Relaxed structures: PdSi on InAlP2(001)

The contact is strained to fit the semiconductor's face, in one or more orientations, and the learned potential PET-MAD chose the terminations. DFT then relaxed each cell, with the semiconductor's middle held.

A periodic cell with two interfaces (Al24In30P53Pd61Si50), relaxed in r2SCAN:
218
Lattice="4.0118 4.0118 0 -12.0354 12.0354 0 -0.0243 1.2651 42.764" pbc="T T T"
P -2.006 4.012 0
P 2.006 4.012 0
P -6.018 8.024 0
P -2.006 8.024 0
P -10.03 12.035 0
P -6.018 12.035 0
In -2.006 6.018 1.552
In 2.006 6.018 1.552
In -6.018 10.03 1.552
In -2.006 10.03 1.552
In -10.029 14.041 1.552
In -6.018 14.041 1.552
P 0 2.006 3.104
P -4.012 6.018 3.104
P 0 6.018 3.104
P -8.024 10.029 3.104
P -4.012 10.03 3.104
P -8.024 14.041 3.104
Al 0 4.012 4.398
Al -4.012 8.024 4.398
Al 0 8.024 4.398
Al -8.024 12.035 4.398
Al -4.012 12.035 4.398
Al -8.024 16.047 4.398
P -2.003 3.985 5.704
P 2.01 3.987 5.704
P -6.015 8.035 5.685
P -2.004 7.993 5.687
P -6.013 12.042 5.679
P -10.03 12.056 5.704
In -6.009 10.047 7.231
In -1.986 10.019 7.197
In -6.015 14.047 7.226
In -1.974 5.991 7.26
In 2.005 5.98 7.268
In -10.021 14.043 7.306
P -0.015 2.002 8.844
P -4.017 5.969 8.761
P 0.013 5.963 8.849
P -8.021 10.07 8.773
P -3.985 10.056 8.75
P -7.968 13.998 8.829
Al -3.999 8.008 9.978
Al -3.962 12.084 10.019
Al 0.071 7.991 10.112
Al -7.967 16.014 10.084
Al -0.103 3.979 10.22
Al -7.975 12.009 10.175
P 2.056 3.871 11.299
P -2.018 7.946 11.275
P -5.971 8.161 11.28
P -5.878 11.898 11.413
P -9.999 12.079 11.465
P -2.11 4.176 11.594
In -2.181 10.06 12.62
In 1.96 5.928 12.742
In -5.814 13.969 12.95
Pd -7.769 12.054 13.067
In -5.563 9.922 13.162
In -9.887 14.197 13.161
In -2.77 7.041 13.53
P -0.128 4.885 13.988
Pd -0.281 2.515 14.736
Pd -2.551 4.638 14.702
Pd -5.211 7.309 14.757
Pd -7.719 9.763 14.844
Pd -9.954 12.037 14.818
Pd -3.293 9.428 15.123
Pd -7.966 14.048 15.325
Pd -0.686 6.757 15.405
Pd -5.69 11.741 15.357
Pd 1.738 4.384 15.453
Si -4.716 5.194 15.8
Si -7.227 7.762 16
Si -11.937 12.505 16.011
Si -2.264 2.748 16.113
Si -5.647 14.09 16.131
Si -2.061 5.546 16.915
Si -4.466 8.063 16.877
Si 0.389 3.099 17.017
Si -6.883 10.392 16.992
Si -9.239 12.791 16.951
Pd -2.032 8.092 17.556
Pd -4.427 10.459 17.658
Pd -9.166 15.22 17.736
Pd 0.42 5.574 17.758
Pd -6.846 12.815 17.769
Pd -4.013 6.06 18.272
Pd -1.604 3.617 18.399
Pd -6.405 8.432 18.396
Pd -8.843 10.849 18.433
Pd -11.162 13.187 18.419
Si 2.368 5.121 19.149
Si -0.104 7.59 19.059
Si -2.477 9.967 19.077
Si -4.869 12.357 19.162
Si -7.277 14.753 19.206
Si -2.714 7.344 19.895
Si -0.306 4.902 20.026
Si -5.113 9.736 19.985
Si -9.895 14.516 20.03
Si -7.503 12.117 20.059
Pd -0.359 2.422 20.734
Pd -2.809 4.856 20.706
Pd -5.173 7.235 20.704
Pd -7.585 9.649 20.773
Pd -9.971 12.046 20.804
Pd -0.811 6.866 21.402
Pd -3.178 9.249 21.408
Pd 1.645 4.426 21.458
Pd -5.569 11.64 21.481
Pd -7.969 14.042 21.503
Si 1.695 6.929 22.135
Si -0.705 9.335 22.164
Si -3.076 11.717 22.184
Si -5.483 14.123 22.239
Si -7.91 16.546 22.193
Si 0.341 3.122 23.044
Si -2.093 5.55 23.03
Si -4.481 7.942 23.023
Si -6.873 10.339 23.089
Si -9.277 12.74 23.105
Pd 0.399 5.628 23.748
Pd -2.012 8.034 23.766
Pd -4.385 10.413 23.793
Pd -6.788 12.828 23.836
Pd -9.209 15.235 23.789
Pd -1.591 3.591 24.463
Pd -4.026 6.03 24.496
Pd -6.386 8.395 24.514
Pd -11.232 13.238 24.496
Pd -8.787 10.822 24.553
Si 2.336 5.134 25.216
Si -0.081 7.542 25.193
Si -2.474 9.937 25.265
Si -4.846 12.349 25.256
Si -7.287 14.771 25.265
Si -0.288 4.885 26.064
Si -2.701 7.318 26.09
Si -5.092 9.691 26.111
Si -9.921 14.545 26.092
Si -7.496 12.143 26.181
Pd -2.772 4.809 26.788
Pd -0.351 2.389 26.853
Pd -5.206 7.229 26.897
Pd -7.567 9.631 26.891
Pd -10.01 12.088 26.859
Pd 1.622 4.425 27.511
Pd -0.73 6.831 27.48
Pd -5.506 11.603 27.55
Pd -3.2 9.219 27.567
Pd -8.021 14.115 27.552
Si 1.684 6.841 28.234
Si -5.551 14.147 28.244
Si -0.7 9.28 28.279
Si -3.098 11.725 28.379
Si -7.866 16.552 28.403
Si -2.036 5.535 29.046
Si 0.412 3.103 29.199
Si -6.814 10.443 29.237
Si -4.512 7.978 29.284
Si -9.27 12.842 29.272
Pd -1.968 7.895 29.79
Pd -6.864 12.846 29.765
Pd 0.374 5.545 29.852
Pd -4.35 10.371 29.939
Pd -9.251 15.29 29.894
Pd -1.652 3.555 30.423
Pd -3.952 5.944 30.483
Pd -8.862 10.785 30.453
Pd -6.556 8.534 30.631
Pd -11.165 13.256 30.68
P -5.05 12.44 31.219
P 2.425 5.268 31.356
P -2.199 9.819 31.38
P -1.622 5.716 31.456
In 1.956 2.97 32.678
In -10.157 11.63 32.743
In -5.964 10.666 32.872
In -2.082 7.789 33.003
In -1.968 3.24 33.086
In -6.064 7.68 33.205
P -8.077 11.272 34.307
P -8.095 15.255 34.366
P 0.098 3.281 34.477
P -0.033 7.35 34.479
P -3.994 7.343 34.588
P -4.105 11.26 34.597
Al -0.01 1.213 35.72
Al -8.14 9.332 35.74
Al -8.025 13.262 35.679
Al -3.971 5.301 35.818
Al 0.012 5.287 35.76
Al -4.018 9.32 35.904
P -10.035 13.282 37.029
P -1.974 5.281 37.079
P 2.011 5.288 37.053
P -6.101 9.294 37.07
P -1.972 9.291 37.104
P -6.085 13.306 37.072
In -2.03 3.271 38.624
In 1.982 3.271 38.624
In -6.042 7.283 38.624
In -2.03 7.283 38.624
In -10.054 11.295 38.624
In -6.042 11.295 38.624
P -0.024 3.271 40.176
P -4.036 7.283 40.176
P -0.024 7.283 40.176
P -8.048 11.295 40.176
P -4.036 11.295 40.176
P -8.048 15.306 40.176
Al -0.024 1.265 41.47
Al -4.036 5.277 41.47
Al -0.024 5.277 41.47
Al -8.048 9.289 41.47
Al -4.036 9.289 41.47
Al -8.048 13.3 41.47

A periodic cell with two interfaces (Al24In30P49Pd61Si50), relaxed in r2SCAN:
214
Lattice="4.0118 8.0236 0 -8.0236 8.0236 0 1.0242 -0.0669 42.1721" pbc="T T T"
P -2.006 4.012 0
P 2.006 4.012 0
P -6.018 8.024 0
P -2.006 8.024 0
P 2.006 8.024 0
P -2.006 12.035 0
In -2.006 6.018 1.552
In 2.006 6.018 1.552
In -6.018 10.03 1.552
In -2.006 10.03 1.552
In 2.006 10.03 1.552
In -2.006 14.041 1.552
P 0 2.006 3.104
P -4.012 6.018 3.104
P 0 6.018 3.104
P -4.012 10.03 3.104
P 0 10.03 3.104
P -4.012 14.041 3.104
Al 0 4.012 4.398
Al -4.012 8.024 4.398
Al 0 8.024 4.398
Al 4.012 8.024 4.398
Al -4.012 12.035 4.398
Al 0 12.035 4.398
P -2.004 4.004 5.701
P 2.002 4.027 5.699
P -6.01 8.033 5.687
P -2.011 7.997 5.693
P 2.002 8.017 5.705
P -2.003 12.03 5.675
In -5.989 10.041 7.24
In -2.036 10.017 7.211
In -1.972 14.04 7.214
In -2.015 5.997 7.27
In 1.988 6.021 7.279
In 2.001 10.023 7.259
P 0.026 1.938 8.776
P -4.024 6.03 8.825
P -3.995 10.065 8.81
P -0.051 10.056 8.765
P -3.966 13.972 8.754
P -0.026 6.045 8.851
Al 0.035 3.956 10.031
Al 4.058 7.915 10.039
Al -3.994 8.065 10.099
Al -0.072 8.115 10.126
Al -0.127 12.029 10.1
Al -3.959 12.049 10.167
P -2.057 3.874 11.231
P 2.031 7.94 11.257
P 2.024 3.968 11.356
P -5.987 7.98 11.412
P -2.064 8.248 11.496
P -2.018 12.083 11.655
In -1.799 5.978 12.625
In -1.238 1.818 12.714
In 1.662 5.985 12.865
Pd -2.671 10.082 12.88
In -5.569 9.993 12.979
In -4.841 6.357 13.081
In 0.123 11.077 13.445
Pd -2.139 12.35 14.331
Pd -6.843 7.636 14.491
Pd 0.389 2.617 14.647
Pd -0.994 8.789 14.585
Pd -0.263 5.846 14.722
Pd -3.176 5.222 15.122
Pd -3.919 8.289 15.1
Pd -4.783 11.567 15.178
Pd 2.459 6.82 15.319
Pd 1.706 9.897 15.306
Si -2.698 10.329 15.577
Si -3.523 13.677 15.738
Si -1.073 3.988 15.929
Si -0.263 0.759 15.957
Si -1.85 7.114 15.957
Si -1.062 12.623 16.537
Si -5.743 7.829 16.621
Si 1.46 3.036 16.73
Si -0.163 9.353 16.711
Si 0.674 6.2 16.851
Pd -2.858 3.587 17.531
Pd -3.649 6.716 17.538
Pd -4.36 9.923 17.517
Pd 2.836 5.076 17.571
Pd 1.99 8.345 17.643
Pd -1.589 10.748 18.096
Pd -2.405 13.96 18.113
Pd 0.846 1.09 18.188
Pd 0.011 4.288 18.303
Pd -0.813 7.541 18.289
Si -1.404 2.243 18.999
Si -2.2 5.416 19.014
Si 3.438 6.976 19.008
Si -3.009 8.6 18.996
Si -3.766 11.778 18.982
Si 1.824 4.816 19.84
Si -4.634 6.426 19.798
Si -5.391 9.636 19.802
Si 0.163 11.255 19.793
Si 0.99 8.054 19.869
Pd 0.43 2.65 20.625
Pd -0.392 5.904 20.642
Pd -6.796 7.486 20.595
Pd -1.203 9.155 20.601
Pd -1.993 12.325 20.577
Pd -3.216 5.098 21.3
Pd 2.423 6.711 21.309
Pd -4.002 8.297 21.305
Pd 1.6 9.955 21.309
Pd -4.785 11.513 21.312
Si -0.208 0.792 22.078
Si -0.995 4.008 22.087
Si -1.81 7.246 22.081
Si -2.605 10.455 22.099
Si -3.406 13.641 22.09
Si 1.416 2.984 22.903
Si 0.605 6.188 22.92
Si -5.811 7.796 22.91
Si -0.203 9.426 22.899
Si -1.004 12.615 22.911
Pd -2.807 3.525 23.702
Pd 2.791 5.119 23.691
Pd -3.617 6.707 23.69
Pd 1.991 8.328 23.682
Pd -4.419 9.911 23.692
Pd 0.786 1.116 24.375
Pd -0.003 4.287 24.411
Pd -0.814 7.538 24.37
Pd -1.604 10.74 24.393
Pd -2.425 13.938 24.399
Si -1.394 2.181 25.186
Si -2.173 5.403 25.166
Si 3.405 7.01 25.169
Si -2.998 8.591 25.178
Si -3.798 11.805 25.167
Si 1.786 4.827 25.993
Si -4.629 6.403 25.978
Si 0.983 8.031 25.982
Si -5.417 9.622 25.985
Si 0.224 11.228 26.019
Pd 0.395 2.648 26.835
Pd -0.408 5.911 26.798
Pd -6.843 7.565 26.776
Pd -1.195 9.106 26.774
Pd -1.994 12.287 26.811
Pd 2.384 6.712 27.438
Pd -4.014 8.256 27.436
Pd -4.837 11.513 27.418
Pd -3.142 5.14 27.456
Pd 1.624 9.855 27.466
Si -2.664 10.349 28.219
Si -3.475 13.666 28.166
Si -1.004 4.01 28.306
Si -1.844 7.247 28.324
Si 3.773 8.811 28.367
Si -5.824 7.775 29.145
Si -0.777 12.645 29.133
Si 1.46 3.065 29.177
Si 0.659 6.293 29.176
Si -0.115 9.48 29.228
Pd 2.781 5.14 29.749
Pd -4.475 9.821 29.738
Pd -3.764 6.712 29.826
Pd 1.199 11.441 29.792
Pd 2.05 8.261 29.929
Pd -1.749 10.901 30.345
Pd -0.842 7.581 30.435
Pd -2.474 13.762 30.359
Pd 0.819 1.162 30.505
Pd -0.065 4.386 30.456
P -3.876 11.783 31.161
In -1.263 2.277 32.007
In 2.954 6.617 32.087
In -4.812 6.445 32.398
In -1.049 5.922 32.496
In -1.054 9.273 32.515
In -4.991 9.813 32.465
P 0.848 1.97 33.745
P -3.019 14.085 33.719
P 1.125 5.975 33.85
P 1.006 9.956 33.867
P -2.999 9.9 34.035
P -3 5.929 34.069
Al 1.05 3.954 35.11
Al -7.037 8.005 35.11
Al -3.009 12.047 35.108
Al -3.034 3.877 35.24
Al 1.074 7.951 35.178
Al -2.992 7.941 35.344
P -4.993 11.971 36.449
P -0.966 3.943 36.454
P -5.061 7.961 36.491
P -0.927 7.956 36.506
P 3.052 7.959 36.485
P -1.038 11.972 36.482
In -0.982 1.939 38.032
In -4.994 5.951 38.032
In -0.982 5.951 38.032
In 3.03 5.951 38.032
In -4.994 9.963 38.032
In -0.982 9.963 38.032
P 1.024 1.939 39.584
P -2.988 5.951 39.584
P 1.024 5.951 39.584
P -2.988 9.963 39.584
P 1.024 9.963 39.584
P -2.988 13.974 39.584
Al -2.988 3.945 40.878
Al 1.024 3.945 40.878
Al -6.999 7.957 40.878
Al -2.988 7.957 40.878
Al 1.024 7.957 40.878
Al -2.988 11.969 40.878

A periodic cell with two interfaces (Al20In25P43Pd37Si32), relaxed in r2SCAN:
157
Lattice="4.0118 8.0236 0 -8.0236 4.0118 0 -2.3908 -2.0417 38.1595" pbc="T T T"
P -6.018 4.012 0
P -2.006 4.012 0
P 2.006 4.012 0
P -2.006 8.024 0
P 2.006 8.024 0
In -2.006 2.006 1.552
In -6.018 6.018 1.552
In -2.006 6.018 1.552
In 2.006 6.018 1.552
In -2.006 10.03 1.552
P -4.012 2.006 3.104
P 0 2.006 3.104
P -4.012 6.018 3.104
P 0 6.018 3.104
P -4.012 10.03 3.104
Al -8.024 4.012 4.398
Al -4.012 4.012 4.398
Al 0 4.012 4.398
Al -4.012 8.024 4.398
Al 0 8.024 4.398
P -6.022 3.997 5.708
P -2.01 3.999 5.693
P -6.023 8.004 5.68
P -2.001 8.033 5.685
P 2.006 8.018 5.707
In -1.996 6.024 7.22
In 2.002 5.984 7.236
In -2.031 2.003 7.271
In -6.064 6.012 7.253
In -1.991 10.013 7.276
P -4.014 5.99 8.734
P -0.036 2.065 8.835
P -0.005 5.993 8.786
P -4.023 9.962 8.791
P -4.016 1.942 8.873
Al -8.095 3.992 9.998
Al -3.942 4.021 10.065
Al -4.027 7.931 10.093
Al -0.015 4.076 10.204
Al 0.041 7.921 10.168
P -6.044 4.111 11.188
P -2.003 7.806 11.418
P -5.991 8.099 11.438
P -2.055 4.131 11.484
P 2.056 7.894 11.463
In -2.248 10.04 12.484
In -6.688 6.038 12.751
In -1.657 1.882 13.006
In -5.304 9.961 13.14
Pd -3.605 3.779 13.336
In -2.594 6.269 13.439
Pd 0.971 7.897 14.641
Pd -1.004 3.986 14.697
Pd -5.006 5.825 14.823
Pd -3.079 9.95 14.909
Si 0.858 5.499 15.044
Si -5.201 3.456 15.053
Si -7.047 6.921 15.45
Si -1.028 8.921 15.446
Pd -3.123 2.402 15.989
Pd -1.131 6.544 16.01
Pd -5.169 8.397 16.125
Pd -7.14 4.521 16.159
Si -1.564 0.495 16.365
Si -3.527 6.556 16.486
Si -2.031 4.427 16.872
Si -4.145 10.481 16.988
Pd -4.494 4.439 17.428
Pd -0.55 2.488 17.451
Pd 1.437 6.427 17.451
Pd -2.55 8.537 17.456
Si -4.566 1.997 17.91
Si -6.603 7.981 17.981
Si -6.565 5.363 18.378
Si -0.583 7.397 18.383
Pd -2.59 0.889 18.838
Pd -6.6 2.921 18.941
Pd -0.608 4.914 18.899
Pd -4.577 6.897 18.879
Si -9.118 2.929 19.382
Si -3.092 4.924 19.382
Si -1.513 2.837 19.841
Si -3.508 8.858 19.825
Pd -4.018 2.85 20.32
Pd -8.06 4.9 20.326
Pd -6.032 8.869 20.318
Pd -2.032 6.874 20.364
Si -4.052 0.401 20.82
Si -6.036 6.399 20.847
Si -6.072 3.796 21.316
Si -0.042 5.759 21.251
Pd -2.076 -0.723 21.755
Pd -6.085 1.357 21.773
Pd -4.062 5.269 21.774
Pd -0.022 3.289 21.854
Si -2.544 3.296 22.282
Si -4.553 9.369 22.274
Si -1.038 1.218 22.705
Si -3.018 7.277 22.673
Pd -1.494 5.349 23.16
Pd -5.462 7.271 23.238
Pd -3.507 1.253 23.293
Pd -7.49 3.308 23.318
Si 0.455 6.817 23.704
Si -5.552 4.834 23.751
Si 0.513 4.292 24.202
Si -5.462 2.292 24.399
Pd -3.52 3.871 24.437
Pd -7.576 5.81 24.499
Pd -1.669 7.84 24.534
Pd -5.517 9.74 24.497
Si -4.044 7.914 25.231
Si -8.702 3.843 25.541
Si -2.588 5.76 25.65
Si -2.945 1.952 25.779
Pd -3.04 -0.406 25.907
Pd -1.119 3.625 25.865
Pd -7.161 1.935 26.127
Pd -5.008 5.948 26.176
P -7.421 6.018 26.868
P -0.694 6.044 26.853
P -4.905 2.106 27.01
In -4.348 8.068 28.05
In -8.192 3.757 28.21
In -4.465 4.322 28.275
In -4.472 0.037 28.511
In -0.342 4.001 28.472
P -2.273 -0.037 29.77
P -6.267 8.052 29.831
P -2.449 3.978 29.852
P -2.524 7.964 29.919
P -6.374 3.989 29.958
Al -2.382 1.954 31.129
Al -6.401 1.959 31.199
Al -6.407 6.026 31.165
Al -2.4 5.963 31.192
Al 1.656 6.023 31.152
P -0.365 5.987 32.446
P -8.405 1.981 32.484
P -4.374 1.951 32.455
P -0.392 1.992 32.452
P -4.408 5.978 32.477
In -4.397 -0.036 34.019
In -8.409 3.976 34.019
In -4.397 3.976 34.019
In -0.385 3.976 34.019
In -4.397 7.988 34.019
P -2.391 -0.036 35.571
P -6.403 3.976 35.571
P -2.391 3.976 35.571
P -6.403 7.988 35.571
P -2.391 7.988 35.571
Al -6.403 1.97 36.865
Al -2.391 1.97 36.865
Al -6.403 5.982 36.865
Al -2.391 5.982 36.865
Al 1.621 5.982 36.865

A periodic cell with two interfaces (Al24In30P54Pd61Si50), relaxed in r2SCAN:
219
Lattice="4.0118 8.0236 0 -8.0236 8.0236 0 1.3693 0.202 43.0019" pbc="T T T"
P -2.006 4.012 0
P 2.006 4.012 0
P -6.018 8.024 0
P -2.006 8.024 0
P 2.006 8.024 0
P -2.006 12.035 0
In -2.006 6.018 1.552
In 2.006 6.018 1.552
In -6.018 10.03 1.552
In -2.006 10.03 1.552
In 2.006 10.03 1.552
In -2.006 14.041 1.552
P 0 2.006 3.104
P -4.012 6.018 3.104
P 0 6.018 3.104
P -4.012 10.03 3.104
P 0 10.03 3.104
P -4.012 14.041 3.104
Al 0 4.012 4.398
Al -4.012 8.024 4.398
Al 0 8.024 4.398
Al 4.012 8.024 4.398
Al -4.012 12.035 4.398
Al 0 12.035 4.398
P -2.006 4.021 5.704
P 2.012 4.007 5.699
P -6.015 8.004 5.681
P -2.01 8.017 5.689
P 2.004 8.017 5.688
P -2.013 12.024 5.704
In 2.049 6.019 7.247
In -6.021 10.004 7.227
In 1.998 10.021 7.236
In -2.023 6.032 7.263
In -2.055 10.007 7.252
In -1.999 14.035 7.253
P 0.002 1.9 8.768
P 0.022 6.001 8.764
P -4.029 6.051 8.841
P -4.059 9.954 8.825
P -0.028 10.084 8.764
P -3.978 14.043 8.829
Al -0.018 3.923 9.974
Al 0.006 8.056 9.98
Al -4 11.99 10.036
Al -0.038 12.076 10.114
Al -4.133 7.998 10.24
Al 4.086 7.987 10.211
P 1.977 4.01 11.243
P -1.993 3.867 11.289
P -1.973 8.01 11.265
P 1.983 8.156 11.358
P -2.059 12.023 11.412
P -6.05 8.032 11.725
In 1.324 6.026 12.632
In -1.693 5.938 12.68
In -1.436 9.941 12.792
In -5.885 10.28 13.069
Pd 3.686 7.734 13.182
In 2.24 10.113 13.194
In -3.057 13.125 13.514
P -3.768 6.532 14.114
Pd -5.951 7.492 14.534
Pd -0.458 4.343 14.656
Pd -3.23 8.839 14.775
Pd 0.142 10.611 14.807
Pd 2.66 5.762 14.894
Pd 0.634 1.825 15.271
Pd -4.337 11.285 15.295
Pd 1.443 8.183 15.393
Pd -1.778 6.611 15.504
Pd -0.953 13.031 15.466
Si 3.808 7.657 15.748
Si -2.028 10.722 15.811
Si -2.597 4.273 15.94
Si 0.594 5.97 16.015
Si -5.172 9.155 16.061
Si -0.177 3.405 16.888
Si -5.837 6.61 16.915
Si -2.568 8.257 17.019
Si 0.651 9.79 16.954
Si -4.994 12.874 17.029
Pd 3.044 9.074 17.645
Pd -3.415 5.847 17.734
Pd -0.209 7.478 17.711
Pd -2.628 12.241 17.66
Pd -5.915 10.657 17.754
Pd -3.826 14.658 18.333
Pd -2.207 3.438 18.378
Pd 0.97 5.05 18.43
Pd -4.65 8.259 18.384
Pd -1.377 9.883 18.411
Si 0.981 0.944 19.113
Si -1.39 5.793 19.09
Si 1.85 7.415 19.057
Si -3.797 10.601 19.063
Si -0.585 12.204 19.06
Si -3.838 6.676 20.043
Si -0.625 8.3 20.047
Si 2.59 9.87 20.009
Si -3.045 13.093 19.992
Si 1.759 3.471 20.075
Pd -0.611 4.199 20.736
Pd 2.62 5.831 20.718
Pd -6.202 7.407 20.724
Pd -3.022 9.025 20.725
Pd 0.231 10.641 20.733
Pd -1.798 6.622 21.446
Pd 1.409 8.223 21.448
Pd -4.206 11.442 21.437
Pd -1.016 13.021 21.434
Pd 0.596 1.789 21.466
Si -2.641 4.279 22.143
Si 0.569 5.87 22.117
Si 3.788 7.482 22.134
Si -5.046 9.083 22.135
Si -1.826 10.68 22.117
Si -0.202 3.391 23.091
Si 3.024 4.996 23.082
Si -2.609 8.191 23.085
Si 0.614 9.8 23.1
Si -1.793 14.613 23.08
Pd -3.44 5.844 23.784
Pd -0.242 7.448 23.762
Pd 2.997 9.07 23.785
Pd -5.836 10.668 23.769
Pd -2.631 12.266 23.758
Pd -2.227 3.445 24.51
Pd 0.976 5.044 24.477
Pd -4.637 8.258 24.492
Pd -1.445 9.853 24.49
Pd -3.823 14.689 24.484
Si 1.808 7.39 25.137
Si 1.027 0.99 25.205
Si -1.406 5.786 25.212
Si -3.801 10.594 25.191
Si -0.61 12.208 25.186
Si 1.797 3.487 26.131
Si -0.677 8.265 26.138
Si -3.036 13.107 26.12
Si -3.859 6.665 26.156
Si 2.612 9.912 26.167
Pd 2.614 5.812 26.769
Pd -6.18 7.434 26.835
Pd 0.176 10.618 26.806
Pd -0.598 4.225 26.872
Pd -3.046 9.019 26.862
Pd 1.407 8.192 27.441
Pd 0.671 1.847 27.535
Pd -4.191 11.444 27.528
Pd -1.849 6.621 27.551
Pd -1.044 13.018 27.552
Si -2.675 4.288 28.244
Si 3.792 7.527 28.202
Si 0.594 5.876 28.291
Si -1.877 10.703 28.293
Si -5.012 9.028 28.4
Si 0.69 9.699 29.125
Si 3.104 5.016 29.161
Si -1.793 14.594 29.297
Si -0.141 3.385 29.358
Si -2.661 8.163 29.379
Pd -0.301 7.498 29.741
Pd 3.052 9.18 29.716
Pd 2.207 2.653 29.829
Pd -3.46 5.889 29.823
Pd -2.67 12.314 29.916
Pd 1.591 11.445 30.442
Pd 1.152 5.062 30.494
Pd 4.131 6.755 30.469
Pd -1.273 9.909 30.476
Pd -4.708 8.196 30.705
P -0.594 12.205 31.38
P -4.647 12.208 31.499
P -0.694 4.294 31.842
P 0.301 8.15 31.923
P 2.542 8.286 31.866
In -4.651 6.487 32.833
In -4.648 9.842 32.853
In 3.295 6.15 33.25
In -0.528 10.342 33.248
In -0.625 2.243 33.308
In -0.628 6.259 33.387
P -2.695 10.223 34.578
P -2.576 14.24 34.588
P 1.494 2.15 34.66
P -2.778 6.286 34.672
P 1.389 6.162 34.886
P 1.39 10.297 34.862
Al -2.642 12.23 35.914
Al -6.631 8.191 35.967
Al -2.667 8.27 35.979
Al 1.408 4.114 36.052
Al -2.671 4.307 36.05
Al 1.378 8.235 36.086
P -0.633 4.215 37.308
P -4.651 8.228 37.308
P -0.666 8.227 37.305
P 3.415 8.226 37.309
P -4.601 12.226 37.305
P -0.677 12.247 37.302
In -0.637 2.208 38.862
In -4.648 6.22 38.862
In -0.637 6.22 38.862
In 3.375 6.22 38.862
In -4.648 10.232 38.862
In -0.637 10.232 38.862
P 1.369 2.208 40.414
P -2.643 6.22 40.414
P 1.369 6.22 40.414
P -2.643 10.232 40.414
P 1.369 10.232 40.414
P -2.643 14.243 40.414
Al -2.643 4.214 41.708
Al 1.369 4.214 41.708
Al -6.654 8.226 41.708
Al -2.643 8.226 41.708
Al 1.369 8.226 41.708
Al -2.643 12.237 41.708
